Relaxed structures: P6/mmm YCu5(0001) on Fm-3m CdF2(111)

4 cells of YCu5(0001) on 7 of CdF2(111), with [2-1-10] along [2-31]; the film is strained by +0.7% and +0.7% in the plane and −0.4% along its normal. The learned potential PET-MAD placed the film on the substrate, for up to three pairs of terminations. DFT then relaxed up to 6 Å on each side of the interface, with the rest of the substrate held and the rest of the film rigid, and the same atoms of each slab alone.

The interface (42 Cd, 60 Cu, 84 F and 12 Y atoms), relaxed in r2SCAN+rVV10:
198
Lattice="-1.9016 9.8809 0 -7.6063 -6.5872 0 0 0 43.2" pbc="T T F"
F -7.605 -6.583 7.105
F -5.703 -3.29 7.105
F -7.605 0.004 7.105
F -3.802 0.004 7.105
F -5.703 3.297 7.105
F -1.9 3.297 7.105
F -3.802 6.591 7.105
Cd -7.603 -2.193 7.884
Cd -3.8 -2.193 7.884
Cd -5.701 1.1 7.884
Cd -1.898 1.1 7.884
Cd -7.603 4.394 7.884
Cd -3.8 4.394 7.884
Cd -1.898 7.687 7.884
F -7.604 -4.39 8.68
F -5.703 -1.096 8.68
F -1.899 -1.096 8.68
F -7.604 2.197 8.68
F -3.801 2.197 8.68
F -5.703 5.491 8.68
F -1.899 5.491 8.68
F -7.605 -2.195 10.223
F -3.802 -2.195 10.223
F -5.704 1.099 10.223
F -1.901 1.099 10.223
F -7.605 4.393 10.223
F -3.802 4.393 10.223
F -1.901 7.686 10.223
Cd -7.606 -4.391 10.986
Cd -5.704 -1.098 10.986
Cd -1.901 -1.098 10.986
Cd -7.606 2.196 10.986
Cd -3.803 2.196 10.986
Cd -5.704 5.49 10.986
Cd -1.901 5.489 10.986
F -5.705 -3.294 11.768
F -7.607 0 11.768
F -3.804 0 11.768
F 0 0 11.768
F -5.705 3.293 11.768
F -1.902 3.293 11.768
F -3.804 6.587 11.768
F -7.606 -4.391 13.307
F -5.705 -1.098 13.307
F -1.902 -1.098 13.307
F -7.606 2.196 13.307
F -3.803 2.196 13.307
F -5.705 5.489 13.307
F -1.902 5.489 13.307
Cd -5.705 -3.294 14.084
Cd -7.606 0 14.084
Cd -3.803 0 14.084
Cd 0 0 14.084
Cd -5.705 3.294 14.084
Cd -1.902 3.294 14.084
Cd -3.803 6.587 14.084
F -7.606 -2.196 14.86
F -3.803 -2.196 14.86
F -5.705 1.098 14.86
F -1.902 1.098 14.86
F -7.606 4.392 14.86
F -3.803 4.391 14.86
F -1.902 7.685 14.86
F -5.705 -3.294 16.413
F -7.606 0 16.413
F -3.803 0 16.413
F 0 0 16.413
F -5.705 3.294 16.413
F -1.902 3.294 16.413
F -3.803 6.587 16.413
Cd -7.606 -2.196 17.189
Cd -3.803 -2.196 17.189
Cd -5.705 1.098 17.189
Cd -1.902 1.098 17.189
Cd -7.606 4.392 17.189
Cd -3.803 4.391 17.189
Cd -1.902 7.685 17.189
F -7.606 -4.391 17.965
F -5.705 -1.098 17.965
F -1.902 -1.098 17.965
F -7.606 2.196 17.965
F -3.803 2.196 17.965
F -5.705 5.489 17.965
F -1.902 5.489 17.965
F -7.67 -2.236 19.528
F -3.737 -2.231 19.528
F -1.898 1.095 19.525
F -5.708 1.172 19.525
F -7.612 4.388 19.524
F -1.905 7.688 19.526
F -3.804 4.393 19.56
Cd -5.705 -1.098 20.133
Cd -7.647 -4.441 20.304
Cd -1.842 -1.107 20.304
Cd -3.815 2.247 20.308
Cd -7.628 2.252 20.302
Cd -5.657 5.471 20.307
Cd -1.942 5.453 20.308
F -5.701 -3.285 20.894
F -7.602 -0.011 20.892
F -3.819 0.003 20.893
F -1.892 3.194 21.22
F -9.504 3.291 21.186
F -5.793 3.33 21.219
F -3.73 6.643 21.229
F -5.706 -1.101 22.452
F -3.937 2.212 22.65
F -1.847 5.369 22.646
F -5.639 5.578 22.648
F -7.421 -4.411 22.723
F -1.985 -0.919 22.714
F -7.703 2.043 22.723
Cd -5.581 -3.237 23.077
Cd -7.621 -0.14 23.074
Cd -3.921 0.084 23.079
Cd -5.826 3.245 23.668
Cd -1.795 3.212 23.678
Cd -3.793 6.725 23.664
Cd -1.904 9.872 23.701
F -3.805 4.394 24.257
F -6.775 -2.315 24.741
F -4.121 -1.406 24.748
F -6.229 0.43 24.74
F -4.97 -4.197 24.971
F -8.765 -0.175 24.964
F -3.4 1.097 24.975
Cu -4.94 1.849 26.224
Cu -1.678 2.261 26.192
Cu -6.731 3.62 26.185
Cu -1.025 4.697 26.228
Cu -5.456 6.666 26.224
Cu -3.016 7.303 26.177
Cu -7.602 -6.572 26.257
Cu -5.706 -1.088 26.27
Y -6.601 -3.89 26.405
Y -2.826 -0.464 26.404
Y -7.685 1.08 26.397
Y -3.808 4.404 26.414
Cu -4.763 -2.2 28.221
Cu -7.144 -1.362 28.226
Cu -5.225 0.292 28.227
Cu -3.351 1.945 28.22
Cu -6.167 5.228 28.214
Cu -1.907 6.036 28.217
Cu -0.984 1.113 28.257
Cu -5.703 2.775 28.299
Cu -8.083 3.588 28.252
Cu -1.454 3.576 28.299
Cu -4.272 6.864 28.296
Cu -2.367 8.499 28.251
Cu -0.006 0.013 30.246
Y -6.694 -3.834 30.281
Cu -3.838 -3.292 30.261
Cu -8.556 -1.596 30.259
Cu -5.711 -1.089 30.251
Y -2.844 -0.56 30.285
Y -7.595 1.138 30.289
Cu -4.742 1.635 30.26
Cu -1.934 2.179 30.257
Cu -6.675 3.89 30.255
Y -3.811 4.396 30.297
Cu -2.832 7.132 30.258
Cu -4.761 -2.184 32.257
Cu -7.138 -1.361 32.258
Cu -5.239 0.287 32.258
Cu -0.958 1.109 32.257
Cu -3.335 1.932 32.258
Cu -5.712 2.756 32.257
Cu -8.089 3.579 32.258
Cu -1.436 3.58 32.258
Cu -6.19 5.227 32.258
Cu -1.909 6.05 32.257
Cu -4.286 6.873 32.258
Cu -2.387 8.521 32.258
Cu -3.811 -3.28 34.232
Cu -5.711 -1.086 34.233
Cu -0.008 0.013 34.232
Cu -4.762 1.66 34.232
Cu -1.908 2.208 34.233
Cu -6.662 3.854 34.233
Cu -0.959 4.954 34.232
Cu -2.859 7.148 34.233
Y -6.664 -3.832 34.299
Y -2.861 -0.539 34.299
Y -7.615 1.108 34.299
Y -3.812 4.402 34.299
Cu -4.764 -2.184 36.164
Cu -7.139 -1.364 36.163
Cu -5.242 0.289 36.163
Cu -0.961 1.11 36.164
Cu -3.336 1.93 36.163
Cu -5.715 2.757 36.164
Cu -8.09 3.577 36.163
Cu -1.439 3.583 36.163
Cu -6.193 5.23 36.163
Cu -1.912 6.05 36.164
Cu -4.287 6.87 36.163
Cu -2.39 8.523 36.163

The strained slab of P6/mmm YCu5(0001) alone (60 Cu and 12 Y atoms), relaxed in r2SCAN+rVV10:
72
Lattice="-1.9016 9.8809 0 -7.6063 -6.5872 0 0 0 23.04" pbc="T T F"
Cu -3.805 -3.27 6.585
Cu -8.554 -1.619 6.584
Cu -5.725 -1.112 6.585
Cu -0.007 0.026 6.585
Cu -4.756 1.676 6.585
Cu -1.917 2.179 6.585
Cu -6.666 3.83 6.585
Cu -2.868 7.125 6.585
Y -6.664 -3.838 6.712
Y -2.864 -0.544 6.713
Y -7.615 1.106 6.713
Y -3.809 4.398 6.713
Cu -4.763 -2.189 8.574
Cu -7.14 -1.366 8.577
Cu -5.238 0.281 8.566
Cu -0.959 1.105 8.576
Cu -3.336 1.928 8.575
Cu -5.713 2.751 8.576
Cu -8.09 3.575 8.573
Cu -1.435 3.575 8.566
Cu -6.189 5.222 8.568
Cu -1.91 6.045 8.574
Cu -4.287 6.868 8.575
Cu -2.385 8.515 8.568
Y -6.664 -3.835 10.553
Cu -3.812 -3.288 10.57
Cu -5.711 -1.089 10.57
Y -2.859 -0.542 10.553
Cu -0.007 0.005 10.57
Y -7.614 1.104 10.553
Cu -4.762 1.65 10.57
Cu -1.91 2.205 10.57
Cu -6.665 3.851 10.57
Y -3.813 4.398 10.553
Cu -0.961 4.945 10.57
Cu -2.86 7.144 10.57
Cu -4.761 -2.189 12.555
Cu -7.138 -1.366 12.557
Cu -5.239 0.282 12.557
Cu -0.958 1.105 12.555
Cu -3.335 1.928 12.557
Cu -5.712 2.752 12.555
Cu -8.089 3.575 12.557
Cu -1.436 3.576 12.557
Cu -6.19 5.222 12.557
Cu -1.909 6.045 12.555
Cu -4.286 6.868 12.557
Cu -2.387 8.516 12.557
Cu -3.811 -3.285 14.53
Cu -5.711 -1.091 14.531
Cu -0.008 0.009 14.53
Cu -4.762 1.656 14.53
Cu -1.908 2.203 14.531
Cu -6.662 3.85 14.531
Cu -0.959 4.949 14.53
Cu -2.859 7.143 14.531
Y -6.664 -3.837 14.598
Y -2.861 -0.543 14.598
Y -7.615 1.104 14.598
Y -3.812 4.397 14.598
Cu -4.764 -2.188 16.463
Cu -7.139 -1.368 16.461
Cu -5.242 0.285 16.462
Cu -0.961 1.105 16.463
Cu -3.336 1.925 16.461
Cu -5.715 2.752 16.463
Cu -8.09 3.572 16.461
Cu -1.439 3.578 16.462
Cu -6.193 5.225 16.462
Cu -1.912 6.046 16.463
Cu -4.287 6.866 16.461
Cu -2.39 8.519 16.462

The interface (42 Cd, 60 Cu, 84 F and 12 Y atoms), relaxed in r2SCAN+rVV10:
198
Lattice="-1.9016 9.8809 0 -7.6063 -6.5872 0 0 0 43.2" pbc="T T F"
F -7.605 -6.583 7.096
F -5.703 -3.29 7.096
F -7.605 0.004 7.096
F -3.802 0.004 7.096
F -5.703 3.297 7.096
F -1.9 3.297 7.096
F -3.802 6.591 7.096
Cd -7.603 -2.193 7.874
Cd -3.8 -2.193 7.874
Cd -5.701 1.1 7.874
Cd -1.898 1.1 7.874
Cd -7.603 4.394 7.874
Cd -3.8 4.394 7.874
Cd -1.898 7.687 7.874
F -7.604 -4.39 8.67
F -5.703 -1.096 8.67
F -1.899 -1.096 8.67
F -7.604 2.197 8.67
F -3.801 2.197 8.67
F -5.703 5.491 8.67
F -1.899 5.491 8.67
F -7.605 -2.195 10.213
F -3.802 -2.195 10.213
F -5.704 1.099 10.213
F -1.901 1.099 10.213
F -7.605 4.393 10.213
F -3.802 4.393 10.213
F -1.901 7.686 10.213
Cd -7.606 -4.391 10.976
Cd -5.704 -1.098 10.976
Cd -1.901 -1.098 10.976
Cd -7.606 2.196 10.976
Cd -3.803 2.196 10.976
Cd -5.704 5.49 10.976
Cd -1.901 5.489 10.976
F -5.705 -3.294 11.759
F -7.607 0 11.759
F -3.804 0 11.759
F 0 0 11.759
F -5.705 3.293 11.759
F -1.902 3.293 11.759
F -3.804 6.587 11.759
F -7.606 -4.391 13.298
F -5.705 -1.098 13.298
F -1.902 -1.098 13.298
F -7.606 2.196 13.298
F -3.803 2.196 13.298
F -5.705 5.489 13.298
F -1.902 5.489 13.298
Cd -5.705 -3.294 14.074
Cd -7.606 0 14.074
Cd -3.803 0 14.074
Cd 0 0 14.074
Cd -5.705 3.294 14.074
Cd -1.902 3.294 14.074
Cd -3.803 6.587 14.074
F -7.606 -2.196 14.85
F -3.803 -2.196 14.85
F -5.705 1.098 14.85
F -1.902 1.098 14.85
F -7.606 4.392 14.85
F -3.803 4.391 14.85
F -1.902 7.685 14.85
F -5.705 -3.294 16.403
F -7.606 0 16.403
F -3.803 0 16.403
F 0 0 16.403
F -5.705 3.294 16.403
F -1.902 3.294 16.403
F -3.803 6.587 16.403
Cd -7.606 -2.196 17.179
Cd -3.803 -2.196 17.179
Cd -5.705 1.098 17.179
Cd -1.902 1.098 17.179
Cd -7.606 4.392 17.179
Cd -3.803 4.391 17.179
Cd -1.902 7.685 17.179
F -7.606 -4.391 17.956
F -5.705 -1.098 17.956
F -1.902 -1.098 17.956
F -7.606 2.196 17.956
F -3.803 2.196 17.956
F -5.705 5.489 17.956
F -1.902 5.489 17.956
F -7.593 -2.174 19.508
F -3.79 -2.196 19.508
F -5.704 1.097 19.499
F -1.929 1.096 19.51
F -7.595 4.372 19.508
F -3.808 4.404 19.508
F -1.909 7.676 19.507
Cd -7.605 -4.392 20.217
Cd -5.705 -1.084 20.295
Cd -1.939 -1.1 20.285
Cd -7.599 2.185 20.287
Cd -3.816 2.19 20.287
Cd -5.686 5.464 20.279
Cd -1.882 5.522 20.284
F -5.665 -3.3 21.005
F -1.909 3.337 21
F -1.934 9.85 21.003
F -7.587 0.027 21.108
F -3.842 -0.002 21.112
F -5.694 3.266 21.096
F -3.796 6.586 21.1
F -7.602 -4.393 22.464
F -5.755 -1.151 22.648
F -1.979 -1.073 22.642
F -7.638 2.245 22.624
F -3.741 2.191 22.619
F -5.69 5.416 22.63
F -1.834 5.541 22.652
Cd -5.708 -3.326 23.282
Cd -0.025 0.01 23.278
Cd -1.883 3.309 23.271
Cd -3.801 6.591 23.391
Cd -7.585 0.038 23.499
Cd -3.844 0 23.489
Cd -5.693 3.269 23.454
F -5.698 1.122 24.137
F -3.873 -2.334 24.211
F -1.722 1.189 24.2
F -3.679 4.394 24.194
F -7.751 4.491 24.206
F -1.984 7.812 24.227
F -7.64 -2.436 24.254
Cu -4.268 5.121 26.149
Cu -6.603 -5.58 26.181
Cu -7.11 -3.085 26.192
Cu -2.841 -2.264 26.158
Cu -5.211 -1.38 26.2
Cu -7.549 -0.604 26.243
Cu -7.992 1.803 26.187
Cu -1.416 1.807 26.185
Cu -3.837 2.624 26.214
Cu -2.348 6.789 26.151
Cu -3.353 0.213 26.259
Cu -6.15 3.439 26.26
Y -0.945 -0.629 28.044
Y -5.685 1.012 28.022
Cu -7.59 -4.484 28.116
Y -4.738 -3.943 28.058
Y -1.867 4.316 28.057
Cu -3.784 6.503 28.096
Cu -6.605 -1.749 28.16
Cu -3.781 -1.216 28.163
Cu -8.563 0.464 28.153
Cu -2.817 1.607 28.167
Cu -7.624 3.192 28.161
Cu -4.711 3.782 28.161
Cu -6.648 -5.577 30.132
Cu -7.105 -3.114 30.126
Cu -2.82 -2.284 30.127
Cu -5.2 -1.463 30.144
Cu -7.584 -0.642 30.126
Cu -3.301 0.193 30.122
Cu -8.072 1.829 30.137
Cu -1.398 1.841 30.137
Cu -3.783 2.67 30.144
Cu -6.167 3.483 30.125
Cu -4.259 5.141 30.124
Cu -2.366 6.771 30.123
Cu -7.586 -4.477 32.126
Y -4.734 -3.929 32.07
Cu -6.635 -1.732 32.126
Cu -3.783 -1.183 32.126
Y -0.931 -0.635 32.07
Cu -8.537 0.464 32.126
Y -5.685 1.012 32.07
Cu -2.832 1.561 32.126
Cu -7.586 3.208 32.126
Cu -4.733 3.757 32.126
Y -1.881 4.306 32.07
Cu -3.783 6.502 32.126
Cu -6.635 -5.575 34.116
Cu -7.112 -3.105 34.117
Cu -2.832 -2.282 34.116
Cu -5.21 -1.458 34.116
Cu -7.586 -0.635 34.116
Cu -3.309 0.188 34.117
Cu -8.062 1.835 34.117
Cu -1.406 1.836 34.116
Cu -3.783 2.659 34.116
Cu -6.16 3.482 34.116
Cu -4.259 5.129 34.117
Cu -2.357 6.776 34.116
Y -4.736 -3.931 35.883
Y -0.933 -0.637 35.883
Y -5.687 1.01 35.883
Y -1.884 4.303 35.883
Cu -7.587 -4.479 36.121
Cu -6.637 -1.733 36.119
Cu -3.783 -1.185 36.121
Cu -8.537 0.462 36.121
Cu -2.834 1.561 36.119
Cu -7.588 3.208 36.119
Cu -4.734 3.755 36.121
Cu -3.785 6.501 36.119

The strained slab of P6/mmm YCu5(0001) alone (60 Cu and 12 Y atoms), relaxed in r2SCAN+rVV10:
72
Lattice="-1.9016 9.8809 0 -7.6063 -6.5872 0 0 0 23.04" pbc="T T F"
Cu -6.635 -5.579 6.556
Cu -7.11 -3.108 6.552
Cu -2.832 -2.285 6.556
Cu -5.209 -1.461 6.556
Cu -7.586 -0.638 6.557
Cu -3.308 0.186 6.552
Cu -8.061 1.832 6.552
Cu -1.406 1.833 6.557
Cu -3.783 2.656 6.556
Cu -6.16 3.48 6.557
Cu -4.257 5.126 6.552
Cu -2.357 6.774 6.556
Y -4.733 -3.931 8.353
Y -0.93 -0.637 8.353
Y -5.685 1.01 8.353
Y -1.881 4.303 8.353
Cu -7.586 -4.482 8.499
Cu -6.634 -1.733 8.499
Cu -3.783 -1.188 8.499
Cu -8.537 0.459 8.499
Cu -2.831 1.561 8.499
Cu -7.585 3.208 8.499
Cu -4.734 3.752 8.499
Cu -3.782 6.501 8.499
Cu -6.635 -5.578 10.474
Cu -7.109 -3.107 10.47
Cu -2.831 -2.284 10.474
Cu -5.208 -1.46 10.474
Cu -7.586 -0.637 10.474
Cu -3.307 0.187 10.47
Cu -8.061 1.833 10.47
Cu -1.405 1.833 10.474
Cu -3.782 2.657 10.474
Cu -6.159 3.48 10.474
Cu -4.257 5.127 10.47
Cu -2.356 6.773 10.474
Y -4.733 -3.931 12.411
Y -0.929 -0.637 12.411
Y -5.683 1.01 12.411
Y -1.88 4.303 12.411
Cu -7.585 -4.479 12.467
Cu -6.634 -1.734 12.467
Cu -3.781 -1.185 12.467
Cu -8.535 0.461 12.467
Cu -2.831 1.559 12.467
Cu -7.585 3.206 12.467
Cu -4.732 3.755 12.467
Cu -3.782 6.5 12.467
Cu -6.634 -5.577 14.457
Cu -7.111 -3.107 14.457
Cu -2.831 -2.284 14.457
Cu -5.208 -1.46 14.457
Cu -7.584 -0.637 14.457
Cu -3.307 0.186 14.457
Cu -8.061 1.833 14.457
Cu -1.405 1.833 14.457
Cu -3.781 2.657 14.457
Cu -6.159 3.48 14.457
Cu -4.258 5.127 14.457
Cu -2.356 6.774 14.457
Y -4.735 -3.933 16.224
Y -0.932 -0.639 16.224
Y -5.686 1.008 16.224
Y -1.883 4.301 16.224
Cu -7.585 -4.481 16.462
Cu -6.636 -1.735 16.459
Cu -3.782 -1.187 16.462
Cu -8.536 0.46 16.462
Cu -2.833 1.559 16.459
Cu -7.587 3.206 16.459
Cu -4.733 3.753 16.462
Cu -3.784 6.499 16.459
